Relaxed crystal structures

Y3B2 (Immm), relaxed in r2SCAN:
{"group": "Immm", "cell": {"a": 3.576, "b": 5.866, "c": 10.238}, "sites": [["Y", "2a", 0, 0, 0], ["Y", "4j", 0.5, 0, 0.3258], ["B", "4h", 0, 0.1424, 0.5]]}

Y3B2 (Cmmm), relaxed in r2SCAN:
{"group": "Cmmm", "cell": {"a": 3.207, "b": 18.647, "c": 3.563}, "sites": [["Y", "2a", 0, 0, 0], ["Y", "4j", 0, 0.3384, 0.5], ["B", "4i", 0, 0.2343, 0]]}

Y3B2 (Pmma), relaxed in r2SCAN:
{"group": "Pmma", "cell": {"a": 5.762, "b": 3.792, "c": 76.583}, "sites": [["Y", "2e", 0.25, 0, 0.0108], ["Y", "2e", 0.75, 0, 0.0324], ["Y", "2e", 0.25, 0, 0.054], ["Y", "2e", 0.75, 0, 0.0756], ["Y", "2e", 0.25, 0, 0.0972], ["Y", "2e", 0.75, 0, 0.119], ["Y", "2e", 0.25, 0, 0.1402], ["Y", "2e", 0.75, 0, 0.1627], ["Y", "2e", 0.25, 0, 0.1853], ["Y", "2f", 0.75, 0.5, 0.2013], ["Y", "2f", 0.25, 0.5, 0.229], ["Y", "2e", 0.75, 0, 0.2419], ["Y", "2e", 0.25, 0, 0.2697], ["Y", "2f", 0.75, 0.5, 0.2824], ["Y", "2f", 0.25, 0.5, 0.3106], ["Y", "2e", 0.75, 0, 0.3231], ["Y", "2e", 0.25, 0, 0.3513], ["Y", "2f", 0.75, 0.5, 0.3638], ["Y", "2f", 0.25, 0.5, 0.392], ["Y", "2e", 0.75, 0, 0.4045], ["Y", "2e", 0.25, 0, 0.4327], ["Y", "2f", 0.75, 0.5, 0.4452], ["Y", "2f", 0.25, 0.5, 0.4734], ["Y", "2e", 0.75, 0, 0.4859], ["B", "4j", 0.5828, 0.5, 0.0108], ["B", "4j", 0.083, 0.5, 0.0324], ["B", "4j", 0.5827, 0.5, 0.054], ["B", "4j", 0.0829, 0.5, 0.0756], ["B", "4j", 0.5838, 0.5, 0.0972], ["B", "4j", 0.0816, 0.5, 0.1187], ["B", "4j", 0.5821, 0.5, 0.1406], ["B", "4j", 0.0958, 0.5, 0.1607]]}

Y3B2 (Pmmm), relaxed in r2SCAN:
{"group": "Pmmm", "cell": {"a": 3.392, "b": 3.771, "c": 129.227}, "sites": [["Y", "1a", 0, 0, 0], ["Y", "2s", 0.5, 0, 0.0221], ["Y", "2q", 0, 0, 0.0443], ["Y", "2s", 0.5, 0, 0.0664], ["Y", "2q", 0, 0, 0.0885], ["Y", "2s", 0.5, 0, 0.1107], ["Y", "2q", 0, 0, 0.1328], ["Y", "2s", 0.5, 0, 0.155], ["Y", "2q", 0, 0, 0.1778], ["Y", "2t", 0.5, 0.5, 0.1992], ["Y", "2q", 0, 0, 0.2189], ["Y", "2t", 0.5, 0.5, 0.239], ["Y", "2q", 0, 0, 0.259], ["Y", "2t", 0.5, 0.5, 0.2791], ["Y", "2q", 0, 0, 0.2992], ["Y", "2t", 0.5, 0.5, 0.3192], ["Y", "2q", 0, 0, 0.3393], ["Y", "2t", 0.5, 0.5, 0.3594], ["Y", "2q", 0, 0, 0.3794], ["Y", "2t", 0.5, 0.5, 0.3995], ["Y", "2q", 0, 0, 0.4195], ["Y", "2t", 0.5, 0.5, 0.4396], ["Y", "2q", 0, 0, 0.4597], ["Y", "2t", 0.5, 0.5, 0.4797], ["Y", "1c", 0, 0, 0.5], ["B", "2t", 0.5, 0.5, 0.0073], ["B", "2r", 0, 0.5, 0.0148], ["B", "2r", 0, 0.5, 0.0294], ["B", "2t", 0.5, 0.5, 0.037], ["B", "2t", 0.5, 0.5, 0.0515], ["B", "2r", 0, 0.5, 0.0591], ["B", "2r", 0, 0.5, 0.0737], ["B", "2t", 0.5, 0.5, 0.0812], ["B", "2t", 0.5, 0.5, 0.0958], ["B", "2r", 0, 0.5, 0.1034], ["B", "2r", 0, 0.5, 0.118], ["B", "2t", 0.5, 0.5, 0.1255], ["B", "2t", 0.5, 0.5, 0.1401], ["B", "2r", 0, 0.5, 0.1476], ["B", "2r", 0, 0.5, 0.1622], ["B", "2t", 0.5, 0.5, 0.1689]]}

Y3B2 (P21/m), relaxed in r2SCAN:
{"group": "P2_1/m", "cell": {"a": 5.771, "b": 3.403, "c": 82.305, "beta": 91.51}, "sites": [["Y", "2e", 0.25, 0.25, 0], ["Y", "2e", 0.2675, 0.25, 0.0466], ["Y", "2e", 0.7675, 0.75, 0.0466], ["Y", "2e", 0.2851, 0.25, 0.0932], ["Y", "2e", 0.785, 0.75, 0.0932], ["Y", "2e", 0.3026, 0.25, 0.1397], ["Y", "2e", 0.8024, 0.75, 0.1397], ["Y", "2e", 0.3228, 0.25, 0.1857], ["Y", "2e", 0.8157, 0.75, 0.1858], ["Y", "2e", 0.1398, 0.75, 0.2214], ["Y", "2e", 0.6486, 0.25, 0.2306], ["Y", "2e", 0.1581, 0.25, 0.2577], ["Y", "2e", 0.6623, 0.75, 0.2709], ["Y", "2e", 0.1728, 0.75, 0.2962], ["Y", "2e", 0.6784, 0.25, 0.3106], ["Y", "2e", 0.1877, 0.25, 0.3353], ["Y", "2e", 0.693, 0.75, 0.3499], ["Y", "2e", 0.2025, 0.75, 0.3745], ["Y", "2e", 0.7081, 0.25, 0.3893], ["Y", "2e", 0.2174, 0.25, 0.4139], ["Y", "2e", 0.723, 0.75, 0.4287], ["Y", "2e", 0.2323, 0.75, 0.4532], ["Y", "2e", 0.7379, 0.25, 0.4681], ["Y", "2e", 0.2472, 0.25, 0.4926], ["B", "2e", 0.5939, 0.25, 0.0233], ["B", "2e", 0.9236, 0.25, 0.0233], ["B", "2e", 0.4236, 0.75, 0.0233], ["B", "2e", 0.0939, 0.75, 0.0233], ["B", "2e", 0.6114, 0.25, 0.0699], ["B", "2e", 0.9411, 0.25, 0.0699], ["B", "2e", 0.441, 0.75, 0.0699], ["B", "2e", 0.1114, 0.75, 0.0699], ["B", "2e", 0.629, 0.25, 0.1165], ["B", "2e", 0.9585, 0.25, 0.1165], ["B", "2e", 0.4588, 0.75, 0.1165], ["B", "2e", 0.1286, 0.75, 0.1165], ["B", "2e", 0.6474, 0.25, 0.1633], ["B", "2e", 0.9767, 0.25, 0.1633], ["B", "2e", 0.4764, 0.75, 0.1631], ["B", "2e", 0.1454, 0.75, 0.1634]]}

Y3B2 (Pmma), relaxed in r2SCAN:
{"group": "Pmma", "cell": {"a": 5.772, "b": 3.607, "c": 10.156}, "sites": [["Y", "2e", 0.25, 0, 0.1012], ["Y", "2e", 0.75, 0, 0.2563], ["Y", "2f", 0.25, 0.5, 0.4096], ["B", "4j", 0.6007, 0.5, 0.0631]]}
